Relaxed point defects in MnTi2O6 (Cmmm)

Each is one defect in a periodic cell, named by the atoms that it adds and removes. Nearby atoms may have rearranged, and its site needn't be the most stable one. Unless it was free, the lattice is the bulk crystal's, which may come from another functional.

One O vacancy (Mn12O71Ti24, net moment 2 μB), relaxed in r2SCAN:
107
Lattice="9.6095 3.2065 -2.9259 0 -6.4129 8.7778 9.6095 3.2065 -20.4815" pbc="T T T"
O 16.1 4.436 -19.066
Ti 12.628 3.204 -18.954
O 14.021 3.19 -17.589
Ti 16.094 3.201 -17.561
O 11.46 3.205 -17.521
O 18.017 3.206 -17.49
O 12.756 1.246 -16.094
O 9.553 1.966 -16.102
O 16.013 1.954 -16.102
Ti 12.843 3.201 -16.078
O 16.015 4.454 -16.102
Mn 9.638 -0.001 -16.012
Ti 12.741 0.003 -14.612
O 14.774 -0.022 -14.617
O 17.293 0.002 -14.636
Mn 19.161 -0.003 -14.628
O 11.491 3.193 -14.634
O 14.039 3.191 -14.63
Ti 16.041 3.206 -14.627
O 10.883 -0.001 -14.459
O 9.578 -1.964 -13.155
Ti 16.032 -0.002 -13.176
O 9.596 1.961 -13.151
O 16.005 1.95 -13.166
Ti 12.732 3.206 -13.167
O 12.802 -1.272 -13.138
Mn 9.613 -0.001 -13.105
O 12.829 1.259 -13.137
O 8.38 0 -11.678
O 10.809 -0.003 -11.671
Ti 12.8 -0.01 -11.7
O 14.778 -0.033 -11.69
O 17.311 0.033 -11.704
O 11.476 3.218 -11.706
O 14.023 3.219 -11.694
O 9.586 -1.957 -10.239
O 12.762 -1.265 -10.234
Mn 9.59 -0.001 -10.222
Ti 16.055 -0.003 -10.239
O 6.399 1.253 -10.246
O 12.789 1.254 -10.236
O 9.598 1.954 -10.244
Ti 12.727 3.208 -10.238
Mn 9.567 -3.196 -8.769
Ti 6.363 -0.002 -8.778
O 8.377 -0.001 -8.779
O 10.8 0 -8.777
Ti 12.785 0.002 -8.779
O 14.776 -0.022 -8.789
Mn 9.596 3.194 -8.778
O 11.486 3.206 -8.774
O 9.588 -1.954 -7.311
O 6.4 -1.255 -7.313
O 12.795 -1.259 -7.321
Mn 9.589 0 -7.336
O 6.402 1.255 -7.315
O 12.794 1.257 -7.327
O 9.582 1.953 -7.316
Mn 9.596 -3.209 -5.857
O 4.425 0.015 -5.863
Ti 6.433 0 -5.858
O 8.381 -0.001 -5.879
O 10.812 0 -5.889
Ti 12.798 -0.003 -5.858
O 7.707 -3.206 -5.847
Mn 9.614 0 -4.451
Ti 6.424 -3.208 -4.388
O 9.596 -1.963 -4.407
O 12.831 -1.261 -4.417
O 6.406 -1.25 -4.385
Ti 3.23 0.004 -4.403
O 6.405 1.251 -4.385
O 9.578 1.963 -4.413
O 10.884 0 -3.101
O 1.848 0.013 -2.961
O 8.408 -0.001 -2.994
O 5.175 -3.187 -2.927
O 7.705 -3.21 -2.933
Mn 9.577 -3.206 -2.923
O 4.414 0.013 -2.909
Ti 6.479 0.002 -2.924
Ti 6.439 -3.206 -1.451
O 9.562 -1.969 -1.454
O 3.194 -1.937 -1.494
Ti 3.017 0 -1.527
Mn 9.64 -0.001 -1.547
O 6.489 -1.233 -1.421
O 6.484 1.232 -1.415
O 9.548 1.967 -1.448
Ti 3.139 -3.198 -0.021
O 5.17 -3.175 -0.007
O 7.704 -3.24 -0.003
O 1.833 -0.015 -0.003
O 4.333 -0.017 0.008
Ti 6.088 -0.003 0
O 9.546 -1.967 1.447
O 6.492 -1.235 1.414
O 3.141 -4.452 1.461
Ti 6.41 -3.209 1.456
O 3.113 -1.954 1.463
O 1.09 -3.208 2.926
Ti 3.095 -3.211 2.923
O 5.135 -3.188 2.909
O 7.681 -3.209 2.929
Mn 9.549 -3.206 2.91
O 3.144 -4.454 4.383
Ti 6.374 -3.207 4.379
